Relaxed structures from a DFT study of interstitial H in amorphous In-Zn oxide (In:Zn = 5:1)

They can include metastable forms and reference structures, such as a clean host or a free molecule. Learned potentials proposed many of the starting structures, and made any amorphous part.

A periodic cell (HIn60O102Zn12, charge +1), relaxed in HSE06:
175
Lattice="13.2563 0 0 0 13.2563 0 0 0 13.2563" pbc="T T T"
O 3.236 12.319 0.047
O 2.415 2.035 0.103
In 11.9 6.178 0.146
In 1.56 8.341 0.126
O 10.074 1.569 0.22
In 0.948 3.577 0.729
O 10.82 11.955 0.687
O 7.409 7.359 0.824
In 11.913 0.66 0.986
In 3.962 5.303 1.022
O 9.906 5.974 0.996
O 11.45 8.177 0.963
O 3.122 9.675 0.963
O 7.809 3.716 1.145
O 0.27 9.839 1.055
In 4.206 1.221 1.186
Zn 9.409 8.212 1.193
O 0.687 13.062 1.186
O 2.654 6.993 1.314
In 1.778 11.289 1.375
In 6.375 11.137 1.566
O 13.072 2.287 1.915
In 9.313 2.386 1.999
O 4.844 3.231 2.016
O 2.369 4.309 1.989
O 13.003 5.215 2.008
O 5.348 12.895 2.415
In 3.665 8.436 2.51
O 10.539 0.691 2.732
Zn 1.399 6.082 2.729
O 4.863 6.537 2.709
O 5.724 9.339 2.725
In 6.801 7.294 2.825
O 7.978 11.704 2.773
In 10.146 11.767 2.76
O 3.004 1.243 2.905
In 12.38 8.647 2.898
In 6.631 3.755 2.988
O 8.778 7.835 3.05
O 10.602 9.785 2.991
In 0.924 0.777 3.081
In 9.684 5.818 3.084
O 7.647 1.941 3.199
O 10.34 3.825 3.164
O 0.991 7.913 3.332
O 2.456 11.239 3.318
In 12.382 3.722 3.362
O 7.652 5.455 3.508
In 3.378 3.381 3.582
O 12.77 12.478 3.574
In 7.039 0.084 3.702
O 11.215 7.083 4.084
H 7.909 10.599 4.091
In 3.768 12.761 4.101
O 2.548 5.378 4.343
O 12.899 1.912 4.5
O 5.173 4.191 4.588
O 3.549 8.437 4.583
In 11.389 0.407 4.725
In 9.704 8.734 4.657
In 0.819 11.303 4.728
In 4.305 6.402 4.809
In 5.615 9.562 4.831
O 10.154 12.042 4.845
O 12.733 9.653 4.898
O 7.871 10.048 4.91
O 5.274 11.536 5.015
O 1.848 13.159 4.98
Zn 1.564 8.331 5.167
O 2.241 2.802 5.271
O 12.74 4.609 5.279
O 6.011 7.641 5.403
O 4.76 0.854 5.501
O 7.741 0.06 5.632
In 1.514 4.724 6.039
In 11.839 6.459 6.016
O 8.054 3.614 6.096
In 0.8 1.248 6.154
O 10.529 1.704 6.191
O 9.525 7.049 6.171
O 1.619 10.054 6.275
In 6.116 4.355 6.406
O 1.013 6.746 6.408
In 8.921 11.473 6.375
Zn 11.678 3.343 6.48
O 10.072 9.662 6.571
O 12.7 12.88 6.631
In 3.588 2.085 6.689
In 5.882 12.763 6.722
In 8.469 1.742 6.794
O 4.359 5.868 6.875
In 12.2 9.776 6.872
In 8.982 5.217 7.075
O 11.002 4.912 7.379
O 12.941 2.37 7.541
O 7.06 5.791 7.544
In 5.693 7.379 7.606
O 12.093 7.823 7.578
O 5 3.17 7.66
O 7.289 11.506 7.683
O 2.244 0.945 7.773
O 2.226 3.832 7.815
In 2.91 10.271 7.816
In 9.104 8.199 7.894
In 11.302 0.716 8.017
O 6.911 0.937 8.017
O 4.502 11.729 7.969
O 9.986 12.154 8.192
O 7.126 8.683 8.293
Zn 0.444 12.361 8.287
In 0.715 7.166 8.431
O 4.401 8.887 8.438
O 9.485 1.481 8.714
In 3.786 4.884 8.726
O 12.557 10.725 8.667
In 1.124 2.158 9.086
O 7.592 3.563 9.124
O 9.236 6.23 9.053
O 1.637 8.89 9.059
In 6.107 10.389 9.077
O 1.951 11.576 9.168
In 5.948 2.285 9.348
In 8.243 12.926 9.283
O 12.852 0.519 9.419
O 13.071 5.762 9.591
O 5.328 6.127 9.635
O 9.729 9.088 9.607
In 11.084 5.426 9.699
O 2.486 6.323 9.711
In 3.672 12.687 9.742
In 10.755 10.815 9.776
In 7.346 5.528 9.919
O 5.38 0.497 10.233
In 3.386 8.198 10.202
O 4.535 3.573 10.284
O 10.925 3.468 10.4
O 7.565 11.243 10.378
In 9.017 2.733 10.457
In 0.688 10.258 10.472
O 4.518 10.835 10.52
O 2.496 0.934 10.671
O 1.173 3.318 10.741
O 10.439 12.453 11.023
O 8.124 0.939 11.107
Zn 12.275 13.055 11.133
In 1.126 5.432 11.224
O 11.986 9.771 11.24
In 9.566 7.986 11.3
Zn 12.39 2.918 11.492
Zn 4.629 5.754 11.488
O 7.708 6.996 11.463
In 3.191 2.779 11.575
O 10.771 6.386 11.574
O 7.873 4.141 11.658
O 2.245 9.378 11.657
O 0.444 11.884 11.763
Zn 6.348 0.303 11.905
O 4.525 7.766 11.879
Zn 7.73 10.588 12.158
O 2.949 4.845 12.331
O 12.775 1.247 12.368
In 1.549 0.247 12.473
O 0.407 6.973 12.46
In 4.025 10.421 12.458
O 12.916 4.404 12.624
Zn 6.284 7.946 12.62
In 9.298 13.114 12.627
O 5.346 1.754 12.807
O 9.298 9.462 12.797
Zn 6.446 3.321 12.968
O 5.662 5.17 13.071
O 6.04 9.989 13.101
In 8.114 5.542 13.214
In 11.648 10.095 13.231
O 7.408 12.361 13.157

A periodic cell (HIn60O102Zn12, charge +1), relaxed in r2SCAN:
175
Lattice="13.2563 0 0 0 13.2563 0 0 0 13.2563" pbc="T T T"
In 8.011 5.507 0.01
O 2.356 2.023 0.136
In 11.874 6.156 0.136
In 1.549 8.392 0.095
O 3.193 12.415 0.1
O 9.957 1.548 0.197
O 10.706 11.963 0.634
In 0.997 3.655 0.696
In 11.814 0.668 0.861
O 7.323 7.349 0.885
O 11.366 8.135 0.908
O 3.097 9.746 0.918
In 3.869 5.58 0.972
O 9.842 5.941 1.006
O 7.745 3.617 1.148
O 0.2 9.835 1.078
O 0.56 13.012 1.081
In 4.138 1.081 1.163
Zn 9.303 8.172 1.206
In 1.715 11.306 1.411
O 2.502 7.147 1.482
In 6.328 11.154 1.517
O 12.991 2.34 1.787
In 9.268 2.312 2.037
O 2.444 4.364 1.964
O 13.012 5.25 1.992
O 4.858 2.891 2.122
O 5.258 12.86 2.374
In 3.593 8.682 2.647
O 7.93 11.856 2.625
O 10.617 0.647 2.732
O 4.754 6.62 2.688
O 5.682 9.422 2.723
In 9.992 11.76 2.723
Zn 1.339 6.12 2.837
In 12.281 8.598 2.802
In 0.85 0.866 2.877
O 2.89 1.093 2.94
In 6.725 7.244 2.923
O 10.546 9.776 2.911
In 6.59 3.647 2.992
In 9.625 5.78 3.112
O 8.726 7.785 3.075
O 10.298 3.785 3.153
O 7.673 1.884 3.329
In 12.345 3.721 3.312
O 2.565 11.046 3.312
In 3.366 3.339 3.544
O 7.586 5.376 3.529
O 0.79 7.93 3.538
O 13.066 12.49 3.667
In 6.924 0.031 3.78
O 11.183 7.099 4.08
In 3.805 12.726 4.12
O 13.025 1.893 4.442
O 2.4 5.281 4.397
O 5.113 4.247 4.546
In 11.517 0.37 4.703
O 3.383 8.358 4.69
In 9.678 8.702 4.683
H 11.677 10.718 4.749
In 4.179 6.379 4.765
In 6.079 9.687 4.786
In 1.008 11.184 4.761
O 10.401 11.897 4.821
O 12.404 10.045 4.896
O 5.517 11.655 4.899
O 8.062 9.959 5.128
O 12.614 4.582 5.221
O 6.017 7.651 5.208
O 2.359 2.667 5.266
Zn 1.561 8.029 5.305
O 4.924 0.92 5.417
O 2.187 12.757 5.462
O 7.918 0.002 5.628
O 8.12 3.647 6.037
In 11.798 6.414 6.038
In 1.014 1.113 6.076
In 1.368 4.461 6.103
O 10.624 1.677 6.18
O 9.583 6.964 6.207
In 6.2 4.486 6.275
In 8.981 11.419 6.337
O 1.329 9.796 6.369
Zn 11.722 3.284 6.511
O 0.962 6.536 6.47
In 8.508 1.753 6.704
In 3.779 2.14 6.705
O 10.218 9.624 6.651
In 5.935 12.793 6.721
O 12.742 12.967 6.655
O 4.4 5.963 6.831
In 12.326 9.721 7.013
O 0.149 2.673 7.233
In 9.014 5.145 7.204
O 11.047 4.83 7.476
O 7.098 5.882 7.502
In 5.715 7.47 7.49
O 5.161 3.313 7.639
O 12.14 7.764 7.634
O 7.312 11.566 7.721
O 2.443 3.809 7.826
In 2.852 10.21 7.772
O 4.491 11.662 7.835
O 2.51 0.957 7.876
O 6.921 1.027 7.941
In 9.117 8.21 7.873
In 11.234 0.616 7.998
O 7.125 8.754 8.221
O 9.988 12.125 8.168
Zn 0.446 12.433 8.315
In 0.764 7.078 8.467
O 4.383 8.892 8.464
O 9.474 1.492 8.686
In 3.908 4.96 8.692
O 12.543 10.821 8.752
In 1.268 2.272 9.012
O 7.735 3.672 9.066
O 9.251 6.289 9.099
O 1.621 8.861 9.073
In 6.083 10.433 9.063
O 1.938 11.573 9.087
In 8.221 12.955 9.24
O 12.868 0.714 9.31
In 6.053 2.389 9.326
In 3.62 12.81 9.515
O 13.107 5.655 9.598
O 5.356 6.23 9.639
O 9.666 9.09 9.634
In 11.103 5.427 9.709
O 2.511 6.306 9.706
In 10.69 10.814 9.813
In 7.356 5.591 9.935
O 5.364 0.566 10.082
In 3.418 8.16 10.241
O 4.632 3.673 10.343
O 10.95 3.457 10.395
O 7.599 11.248 10.372
In 9.042 2.752 10.487
In 0.655 10.249 10.451
O 4.524 10.992 10.49
O 2.52 0.959 10.677
O 1.22 3.313 10.758
O 10.398 12.548 10.951
Zn 12.241 13.136 11.001
O 8.033 0.981 11.055
In 1.159 5.428 11.238
In 9.534 7.968 11.322
O 11.937 9.757 11.259
Zn 12.48 2.945 11.405
Zn 4.693 5.624 11.472
O 7.655 7.007 11.525
In 3.302 2.736 11.628
O 10.763 6.375 11.577
O 2.27 9.439 11.628
O 0.396 11.946 11.623
O 7.793 4.12 11.663
Zn 6.228 0.296 11.789
O 4.426 7.592 11.991
Zn 7.665 10.556 12.133
O 12.727 1.263 12.291
In 1.493 0.281 12.414
O 2.926 4.832 12.378
O 0.409 7.001 12.433
In 3.985 10.575 12.419
O 12.908 4.422 12.599
In 9.177 13.093 12.572
O 5.193 1.762 12.697
Zn 6.191 7.936 12.688
O 9.233 9.466 12.824
Zn 6.381 3.25 12.987
O 5.976 9.961 13.046
O 7.25 12.382 13.061
O 5.629 5.117 13.155
In 11.537 10.088 13.242

A periodic cell (HIn60O102Zn12, charge +1), relaxed in HSE06:
175
Lattice="13.2563 0 0 0 13.2563 0 0 0 13.2563" pbc="T T T"
O 2.358 2.024 0.132
In 11.879 6.166 0.113
In 1.548 8.387 0.107
O 3.182 12.386 0.107
O 9.967 1.518 0.226
In 0.986 3.647 0.708
O 10.723 11.935 0.661
In 11.825 0.653 0.884
O 7.32 7.316 0.864
O 11.368 8.149 0.913
O 3.1 9.73 0.938
In 3.859 5.544 0.967
O 9.848 5.954 0.978
O 0.217 9.832 1.066
O 0.565 13.004 1.099
In 4.143 1.107 1.179
O 7.752 3.624 1.15
Zn 9.291 8.152 1.166
In 1.725 11.298 1.422
O 2.519 7.127 1.466
In 6.342 11.171 1.514
O 13.003 2.329 1.801
In 9.274 2.31 2.035
O 2.451 4.34 1.956
O 13.02 5.227 1.991
O 4.868 2.904 2.149
O 5.279 12.875 2.373
In 3.666 8.616 2.594
O 7.938 11.85 2.634
O 10.618 0.64 2.736
O 4.781 6.608 2.675
O 5.715 9.418 2.707
In 10 11.754 2.74
Zn 1.342 6.114 2.835
In 12.261 8.579 2.804
In 0.861 0.865 2.888
O 2.895 1.109 2.937
In 6.745 7.23 2.898
In 6.607 3.651 2.996
O 10.581 9.787 2.985
O 10.309 3.794 3.118
In 9.634 5.786 3.074
O 8.727 7.801 3.051
O 7.673 1.881 3.305
In 12.347 3.72 3.311
O 2.54 11.134 3.322
O 7.613 5.381 3.497
In 3.382 3.361 3.558
O 0.728 7.883 3.551
O 13.064 12.526 3.698
In 6.943 0.03 3.775
O 11.145 7.078 4.081
In 3.806 12.749 4.123
O 13.013 1.911 4.438
O 2.434 5.276 4.386
O 5.148 4.265 4.548
O 3.371 8.33 4.61
In 11.508 0.388 4.703
In 9.66 8.698 4.682
In 4.198 6.386 4.767
In 6.096 9.7 4.759
H 11.703 10.731 4.761
In 1.02 11.239 4.79
O 10.382 11.931 4.831
O 12.439 10.092 4.939
O 5.508 11.653 4.894
O 8.065 9.958 5.137
O 12.629 4.604 5.212
O 5.992 7.687 5.227
O 2.363 2.685 5.265
Zn 1.566 8.054 5.286
O 4.906 0.905 5.448
O 2.182 12.825 5.457
O 7.901 0.015 5.63
In 11.79 6.415 6.021
In 0.983 1.146 6.071
O 8.105 3.64 6.079
In 1.385 4.483 6.089
O 10.617 1.678 6.19
O 9.571 7 6.221
In 6.18 4.457 6.309
In 8.979 11.423 6.336
O 1.378 9.823 6.359
Zn 11.718 3.298 6.503
O 1.028 6.54 6.478
In 8.501 1.748 6.724
In 3.741 2.107 6.71
O 10.212 9.631 6.652
In 5.933 12.782 6.719
O 12.742 12.991 6.666
O 4.412 5.955 6.831
In 12.316 9.736 7.017
O 0.141 2.698 7.225
In 9.004 5.181 7.173
O 11.026 4.851 7.448
O 7.088 5.871 7.494
In 5.715 7.463 7.49
O 5.124 3.278 7.63
O 12.187 7.77 7.565
O 7.307 11.554 7.705
O 2.426 3.827 7.82
In 2.857 10.212 7.791
O 2.461 0.971 7.891
In 9.095 8.236 7.872
O 4.495 11.665 7.859
In 11.22 0.598 7.991
O 6.916 1.006 7.95
O 7.111 8.743 8.243
O 9.976 12.119 8.183
Zn 0.457 12.461 8.331
In 0.775 7.079 8.453
O 4.375 8.882 8.466
O 9.467 1.478 8.681
In 3.892 4.953 8.688
O 12.549 10.827 8.747
In 1.242 2.299 8.992
O 7.678 3.639 9.092
O 9.24 6.268 9.091
O 1.614 8.86 9.084
In 6.069 10.436 9.056
O 1.947 11.573 9.088
In 8.206 12.942 9.234
O 12.841 0.732 9.303
In 6.011 2.367 9.316
O 13.086 5.707 9.61
O 5.36 6.179 9.634
O 9.713 9.073 9.623
In 3.624 12.791 9.559
In 11.092 5.425 9.708
O 2.508 6.306 9.712
In 10.71 10.807 9.818
In 7.352 5.568 9.932
O 5.365 0.555 10.098
In 3.4 8.164 10.238
O 4.587 3.638 10.324
O 10.917 3.471 10.411
O 7.576 11.241 10.353
In 9.02 2.743 10.465
In 0.67 10.261 10.454
O 4.514 10.972 10.504
O 2.527 0.942 10.705
O 1.194 3.311 10.738
O 10.422 12.51 10.978
Zn 12.255 13.143 11.004
O 8.067 0.961 11.056
In 1.145 5.425 11.233
In 9.515 7.956 11.3
O 11.967 9.781 11.264
Zn 12.454 2.941 11.425
Zn 4.665 5.625 11.463
O 7.659 6.989 11.507
In 3.268 2.733 11.617
O 10.773 6.398 11.562
O 2.264 9.427 11.643
O 0.422 11.962 11.604
O 7.802 4.118 11.666
Zn 6.255 0.313 11.804
O 4.437 7.605 11.954
Zn 7.654 10.559 12.121
O 12.721 1.256 12.313
In 1.498 0.273 12.436
O 2.907 4.826 12.365
In 3.975 10.56 12.431
O 0.422 6.985 12.459
O 12.914 4.42 12.605
In 9.206 13.087 12.573
O 5.206 1.75 12.726
Zn 6.196 7.931 12.668
O 9.225 9.442 12.793
Zn 6.374 3.259 12.995
O 5.601 5.111 13.144
O 5.967 9.977 13.059
O 7.295 12.37 13.061
In 11.56 10.085 13.237
In 8.019 5.492 13.254

A periodic cell (HIn60O102Zn12, charge +1), relaxed in r2SCAN:
175
Lattice="13.2563 0 0 0 13.2563 0 0 0 13.2563" pbc="T T T"
In 11.65 10.139 0.011
O 2.385 1.995 0.089
In 1.568 8.329 0.136
O 10.047 1.556 0.196
In 11.855 6.118 0.199
In 0.915 3.501 0.688
O 10.785 11.948 0.712
O 7.391 7.38 0.854
O 11.381 8.169 0.942
In 11.883 0.633 0.962
In 3.982 5.3 1.034
O 9.855 5.954 1.032
O 3.129 9.673 0.951
O 7.761 3.67 1.143
O 0.257 9.828 1.08
In 4.181 1.208 1.151
Zn 9.361 8.194 1.207
O 0.681 13.041 1.179
O 2.699 6.983 1.26
In 1.782 11.274 1.382
In 6.343 11.156 1.51
O 13.02 2.255 1.891
O 2.327 4.288 1.943
In 9.266 2.332 2.015
O 4.811 3.25 1.961
O 12.931 5.164 1.957
O 5.278 12.913 2.325
Zn 1.383 5.985 2.611
In 3.6 8.492 2.586
O 7.956 11.775 2.641
O 10.539 0.693 2.735
O 4.809 6.566 2.744
O 5.688 9.379 2.718
In 12.344 8.602 2.849
In 10.071 11.757 2.778
O 2.971 1.256 2.876
In 6.757 7.3 2.872
In 6.596 3.721 3.001
In 0.889 0.764 3.076
In 9.643 5.821 3.137
O 0.947 7.802 3.067
O 8.751 7.86 3.078
O 10.668 9.808 3.082
O 7.587 1.893 3.228
O 10.266 3.804 3.181
In 12.313 3.684 3.345
O 2.503 11.153 3.34
O 7.598 5.447 3.535
In 3.335 3.365 3.561
O 12.764 12.413 3.581
In 6.977 0.004 3.729
O 11.207 7.075 4.078
In 3.76 12.79 4.06
O 2.461 5.336 4.317
O 12.894 1.898 4.487
O 5.108 4.175 4.563
O 3.239 8.38 4.645
In 11.387 0.389 4.747
In 9.698 8.781 4.706
In 0.829 11.258 4.711
In 4.172 6.452 4.815
In 6.04 9.73 4.772
O 10.146 12.039 4.842
O 5.45 11.69 4.869
O 1.84 13.154 4.935
Zn 1.338 8.044 4.962
O 13.038 9.382 4.96
O 12.662 4.601 5.249
O 2.196 2.768 5.26
O 5.908 7.729 5.309
O 8.005 9.905 5.262
O 4.737 0.92 5.453
O 7.764 0.064 5.646
O 8.045 3.682 6.035
In 1.427 4.645 6.019
In 11.804 6.477 6.036
In 0.798 1.219 6.161
O 10.52 1.776 6.153
O 9.559 7.048 6.185
In 6.107 4.436 6.339
O 0.935 6.675 6.378
In 8.895 11.465 6.359
Zn 11.651 3.367 6.468
O 12.575 12.975 6.638
In 8.473 1.791 6.703
In 3.585 2.138 6.692
O 10.265 9.726 6.681
In 5.846 12.844 6.701
O 1.155 10.78 6.752
O 4.349 5.939 6.86
In 12.382 9.775 6.993
In 8.969 5.213 7.131
O 11.003 4.916 7.43
O 12.966 2.434 7.528
O 7.04 5.865 7.517
In 5.712 7.485 7.499
O 5.002 3.263 7.638
O 12.117 7.806 7.648
O 7.209 11.59 7.726
O 2.274 0.93 7.775
O 2.239 3.826 7.807
In 2.857 10.344 7.841
O 6.868 1.072 7.927
In 9.187 8.232 7.89
O 4.411 11.808 7.876
In 11.299 0.821 8.026
O 9.873 12.298 8.137
Zn 0.45 12.268 8.2
In 0.736 7.109 8.429
O 7.186 8.676 8.354
O 4.414 8.964 8.391
O 9.455 1.572 8.69
In 3.797 4.92 8.698
O 12.441 10.773 8.896
O 1.644 8.892 8.978
In 1.143 2.147 9.088
O 7.626 3.664 9.082
O 9.228 6.266 9.078
In 6.17 10.381 9.101
In 8.094 13.05 9.223
In 5.967 2.383 9.319
O 1.955 11.607 9.322
O 12.889 0.508 9.39
O 13.082 5.723 9.612
O 5.28 6.21 9.644
O 9.913 8.997 9.644
In 10.437 10.923 9.607
In 11.084 5.43 9.697
O 2.464 6.326 9.689
In 3.707 12.734 9.705
In 7.312 5.608 9.905
O 5.496 0.492 10.14
In 3.424 8.173 10.142
O 4.555 3.616 10.281
O 7.851 11.171 10.301
O 10.957 3.453 10.379
In 9.022 2.784 10.456
In 0.696 10.264 10.463
O 4.65 10.913 10.51
O 2.526 0.933 10.681
O 1.198 3.304 10.758
O 8.136 0.955 11.085
O 10.528 12.277 11.148
Zn 12.287 13.031 11.063
In 1.128 5.424 11.246
In 9.553 7.96 11.349
Zn 12.423 2.896 11.448
O 12.264 9.238 11.445
Zn 4.634 5.784 11.498
O 7.679 7.013 11.49
In 3.236 2.772 11.594
O 10.764 6.349 11.603
O 2.266 9.348 11.614
O 7.839 4.141 11.653
H 12.578 8.326 11.681
Zn 6.324 0.347 11.884
O 4.531 7.825 11.874
O 0.284 11.766 11.877
Zn 7.75 10.593 12.123
O 12.777 1.221 12.332
O 2.974 4.864 12.317
In 1.517 0.187 12.438
O 0.327 7.03 12.414
In 4.039 10.37 12.41
O 12.91 4.399 12.591
Zn 6.277 7.962 12.648
In 9.275 13.09 12.606
O 5.258 1.801 12.709
O 9.328 9.498 12.8
Zn 6.424 3.314 12.944
O 6.074 9.976 13.048
O 5.687 5.193 13.062
O 7.34 12.38 13.068
In 8.063 5.529 13.245
O 3.214 12.287 13.242

A periodic cell (HIn60O102Zn12, charge +1), relaxed in HSE06:
175
Lattice="13.2563 0 0 0 13.2563 0 0 0 13.2563" pbc="T T T"
In 11.704 10.151 0.01
O 2.401 1.993 0.088
O 10.053 1.528 0.211
In 11.87 6.132 0.188
In 1.571 8.314 0.164
In 0.921 3.503 0.703
O 10.81 11.926 0.722
O 7.396 7.347 0.829
O 11.391 8.202 0.947
In 11.897 0.622 0.975
In 3.976 5.29 1.029
O 9.88 5.971 1.012
O 3.142 9.64 0.971
O 0.289 9.83 1.074
In 4.222 1.305 1.194
O 7.784 3.699 1.155
Zn 9.366 8.204 1.174
O 0.692 13.032 1.19
O 2.714 6.97 1.277
In 1.807 11.263 1.38
In 6.358 11.175 1.505
O 13.038 2.246 1.892
O 2.345 4.275 1.947
O 12.94 5.137 1.948
In 9.275 2.33 2.006
O 4.833 3.289 1.995
O 5.296 12.933 2.328
Zn 1.388 5.972 2.613
In 3.673 8.459 2.561
O 7.96 11.784 2.643
O 10.549 0.685 2.725
O 5.731 9.372 2.721
O 4.846 6.564 2.754
In 6.787 7.295 2.833
In 10.071 11.756 2.781
O 2.993 1.283 2.884
In 12.318 8.605 2.865
In 6.628 3.742 3.015
In 0.906 0.763 3.075
O 10.28 3.812 3.144
In 9.659 5.826 3.105
O 0.874 7.76 3.062
O 8.763 7.873 3.051
O 10.681 9.825 3.14
O 7.592 1.899 3.199
In 12.316 3.678 3.338
O 2.498 11.217 3.337
O 7.631 5.465 3.526
In 3.356 3.395 3.587
O 12.777 12.434 3.602
In 6.998 0.015 3.724
O 11.18 7.068 4.098
In 3.77 12.811 4.063
O 2.496 5.339 4.323
O 12.888 1.906 4.473
O 5.149 4.177 4.576
O 3.228 8.356 4.581
In 11.387 0.397 4.736
In 9.683 8.772 4.709
In 0.849 11.29 4.719
In 4.192 6.47 4.825
In 6.061 9.741 4.767
O 10.108 12.087 4.831
Zn 1.335 8.038 4.933
O 5.444 11.686 4.873
O 1.842 13.191 4.929
O 13.071 9.415 4.958
O 12.67 4.606 5.239
O 2.201 2.785 5.258
O 8.017 9.908 5.259
O 5.87 7.775 5.361
O 4.707 0.897 5.497
O 7.738 0.09 5.645
In 1.434 4.657 6.007
In 11.804 6.473 6.036
In 0.771 1.237 6.143
O 10.505 1.774 6.142
O 8.035 3.682 6.087
O 9.542 7.084 6.206
In 6.093 4.418 6.378
O 0.952 6.671 6.379
In 8.899 11.47 6.352
Zn 11.636 3.375 6.456
O 12.569 12.986 6.627
In 8.465 1.788 6.723
In 3.55 2.123 6.7
O 10.272 9.74 6.682
In 5.845 12.833 6.707
O 1.186 10.796 6.751
O 4.358 5.925 6.863
In 12.393 9.778 6.968
In 8.96 5.252 7.113
O 10.984 4.935 7.403
O 12.937 2.432 7.52
O 7.031 5.859 7.525
In 5.701 7.477 7.516
O 4.976 3.23 7.636
O 12.146 7.816 7.608
O 7.215 11.576 7.699
O 2.211 0.947 7.757
O 2.221 3.841 7.794
In 9.156 8.266 7.889
In 2.861 10.354 7.866
O 4.428 11.804 7.922
In 11.291 0.818 8.001
O 6.868 1.045 7.955
O 9.868 12.291 8.143
Zn 0.463 12.277 8.193
In 0.738 7.114 8.419
O 7.163 8.681 8.355
O 4.392 8.948 8.395
O 9.459 1.57 8.677
In 3.779 4.907 8.697
O 12.467 10.757 8.874
O 1.638 8.891 8.985
In 1.101 2.145 9.069
O 7.567 3.633 9.123
O 9.223 6.255 9.075
In 6.147 10.394 9.083
In 8.1 13.029 9.222
In 5.925 2.353 9.322
O 1.962 11.605 9.335
O 12.859 0.508 9.375
O 13.06 5.767 9.62
O 5.279 6.156 9.648
O 9.886 9.024 9.636
In 10.494 10.921 9.58
In 11.072 5.432 9.705
O 2.457 6.324 9.688
In 3.717 12.698 9.777
In 7.31 5.589 9.904
In 3.403 8.172 10.14
O 5.472 0.494 10.182
O 4.492 3.57 10.261
O 7.768 11.193 10.296
In 9.003 2.775 10.438
O 10.924 3.472 10.405
In 0.714 10.264 10.47
O 4.629 10.868 10.518
O 2.506 0.908 10.696
O 1.163 3.301 10.725
O 8.169 0.938 11.076
O 10.53 12.242 11.143
Zn 12.286 13.032 11.059
In 1.109 5.426 11.237
In 9.544 7.964 11.325
O 12.278 9.247 11.446
Zn 12.396 2.896 11.473
Zn 4.605 5.777 11.493
O 7.689 6.999 11.471
In 3.164 2.77 11.567
O 10.776 6.381 11.596
O 2.251 9.312 11.628
O 7.861 4.145 11.662
H 12.578 8.336 11.675
O 4.536 7.827 11.848
Zn 6.359 0.352 11.903
O 0.271 11.76 11.867
Zn 7.737 10.59 12.111
O 12.769 1.209 12.341
O 2.939 4.855 12.307
O 0.337 7.021 12.439
In 4.029 10.321 12.414
In 1.516 0.167 12.454
O 12.927 4.396 12.598
Zn 6.287 7.953 12.623
In 9.302 13.079 12.596
O 5.32 1.787 12.769
O 9.3 9.473 12.775
Zn 6.441 3.335 12.954
O 5.657 5.189 13.056
O 6.061 9.983 13.069
O 7.387 12.367 13.073
In 8.096 5.526 13.23
O 3.16 12.195 13.187
